Relaxed surfaces of PdSe2 (P-3m1)

Miller indices refer to the conventional cell with roughly a = 3.7 Å, c = 5.0 Å. A slab's termination, or an adsorbate's site, needn't be the most stable one. Unless it was free, the lattice is the bulk crystal's, which may come from another functional.

A (0001) slab (3 Pd and 6 Se atoms), relaxed in r2SCAN+rVV10:
9
Lattice="3.75 0 0 -1.875 3.2476 0 0 0 26.664" pbc="T T F"
Se 1.875 1.083 7.124
Pd 0 0 8.429
Se 0 2.165 9.705
Se 1.875 1.083 12.039
Pd 0 0 13.332
Se 0 2.165 14.625
Se 1.875 1.083 16.959
Pd 0 0 18.235
Se 0 2.165 19.54

A (01-11) slab (6 Pd and 12 Se atoms), relaxed in r2SCAN+rVV10 with the first 6 atoms held:
18
Lattice="3.75 0 0 -1.875 5.8755 0 0 0 28.184" pbc="T T F"
Se 1.875 1.912 12.553
Pd 0 3.59 12.739
Se 1.875 5.268 12.925
Se 0 3.707 15.259
Pd 1.875 5.385 15.445
Se 1.875 1.188 15.631
Se 0 3.523 7.427
Se 1.874 0.823 7.612
Pd 1.874 5.113 7.565
Se -0.001 3.027 9.807
Pd 1.875 1.371 10.074
Se 1.876 5.607 10.386
Se -0.001 3.368 17.798
Pd 1.875 1.729 18.11
Se 0.001 0.073 18.377
Se 1.876 2.277 20.572
Pd 0.001 3.862 20.619
Se 1.875 5.453 20.757

A (01-12) slab (8 Pd and 16 Se atoms), relaxed in r2SCAN+rVV10:
24
Lattice="3.75 0 0 0 8.134 0 0 0 28.7305" pbc="T T F"
Se 1.875 1.51 7.335
Pd 0 8.078 7.762
Se 1.875 6.512 8.14
Se 0 4.007 9.038
Pd 1.875 2.476 9.669
Se 0 0.952 10.322
Se 1.875 6.673 10.623
Pd 0 5.132 11.267
Se 1.875 3.597 11.891
Se 0 1.231 12.861
Pd 1.875 7.776 13.267
Se 0 6.186 13.565
Se 1.875 3.833 15.166
Pd 0 2.243 15.464
Se 1.875 0.654 15.869
Se 0 6.423 16.839
Pd 1.875 4.887 17.464
Se 0 3.346 18.108
Se 1.875 0.933 18.409
Pd 0 7.543 19.061
Se 1.875 6.012 19.692
Se 0 3.507 20.59
Pd 1.875 1.941 20.968
Se 0 0.375 21.396

A (20-21) slab (20 Pd and 40 Se atoms), relaxed in r2SCAN+rVV10:
60
Lattice="7.5 0 0 1.875 10.3172 0 0 0 29.6926" pbc="T T F"
Se 5.683 3.595 7.216
Se 1.944 3.496 7.31
Se 2.021 1.21 7.739
Se 5.521 1.306 7.681
Pd 3.814 4.54 8.607
Pd 7.56 4.535 8.595
Se 1.875 8.316 8.742
Se 5.637 8.118 8.777
Pd 7.486 0.507 8.908
Se 5.675 5.827 9.664
Se 1.947 5.387 9.968
Pd 3.742 9.107 10.166
Pd 7.523 9.112 10.18
Se 7.467 2.626 10.28
Se 3.787 2.347 10.374
Se 5.626 10.249 11.379
Se 1.894 10.045 11.543
Pd 1.907 3.448 11.662
Pd 5.603 3.425 11.672
Se 3.789 7.205 11.982
Se 7.482 7.204 11.978
Se 3.774 4.428 13.006
Se 7.482 4.465 12.963
Pd 1.881 8.206 13.296
Pd 5.639 8.224 13.293
Se 1.873 1.661 13.489
Se 5.626 1.469 13.572
Se 3.776 9.156 14.638
Se 7.5 9.326 14.577
Pd 7.489 2.615 14.836
Pd 3.761 2.591 14.857
Se 5.625 6.197 15.115
Se 1.849 6.367 15.055
Se 5.624 3.737 16.121
Se 1.877 3.545 16.204
Pd 3.744 7.317 16.397
Pd 7.486 7.299 16.399
Se 3.768 0.74 16.729
Se 7.476 0.777 16.687
Se 1.836 8.318 17.71
Se 5.643 8.319 17.715
Pd 1.843 1.758 18.03
Pd 5.648 1.781 18.021
Se 3.731 5.478 18.15
Se 7.499 5.274 18.314
Se 7.463 2.859 19.318
Se 3.783 2.58 19.412
Pd 1.883 6.416 19.527
Pd 5.602 6.411 19.513
Se 3.678 10.136 19.725
Se 7.45 9.696 20.028
Pd 3.764 4.699 20.784
Se 7.488 7.405 20.916
Se 3.75 7.207 20.95
Pd 3.69 0.671 21.097
Pd 7.436 0.666 21.085
Se 5.729 3.9 22.011
Se 1.729 3.996 21.953
Se 1.806 1.71 22.382
Se 5.567 1.611 22.477

A (01-13) slab (10 Pd and 20 Se atoms), relaxed in r2SCAN+rVV10:
30
Lattice="3.75 0 0 -1.875 10.904 0 0 0 28.748" pbc="T T F"
Se 1.875 1.565 7.358
Pd 0 0.096 8.052
Se 0 4.378 8.675
Se 0 9.517 8.681
Pd 1.875 2.917 9.504
Se 1.875 7.178 9.94
Se 0 1.5 10.375
Pd 0 5.746 10.772
Se 0 10.038 11.117
Se 1.875 4.304 11.564
Pd 1.875 8.596 11.988
Se 0 7.149 12.832
Se 0 2.14 12.868
Pd 1.875 0.644 13.539
Se 1.875 10.019 14.088
Se 1.875 5.193 14.66
Pd 0 3.664 15.209
Se 1.875 2.168 15.88
Se 0 8.063 15.916
Pd 1.875 6.616 16.76
Se 0 0.004 17.184
Se 0 5.174 17.631
Pd 0 9.466 17.976
Se 1.875 2.808 18.373
Se 1.875 8.034 18.808
Pd 0 1.391 19.244
Se 0 5.695 20.067
Se 0 10.834 20.073
Pd 1.875 4.212 20.696
Se 0 2.743 21.39

A (10-10) slab (5 Pd and 10 Se atoms), relaxed in r2SCAN+rVV10 with the first 7 atoms held:
15
Lattice="3.75 0 0 0 4.8964 0 0 0 29.4355" pbc="T T F"
Pd 0 0 11.47
Se 1.875 1.296 12.553
Se 0 3.601 13.635
Pd 1.875 0 14.718
Se 0 1.296 15.8
Se 1.875 3.601 16.883
Pd 0 0 17.965
Se 0 2.95 7.267
Pd 1.875 4.364 8.111
Se 0 0.972 8.837
Se 1.875 3.511 10.57
Se 1.875 1.385 18.866
Se 0 3.924 20.598
Pd 1.875 0.532 21.325
Se 0 1.947 22.169
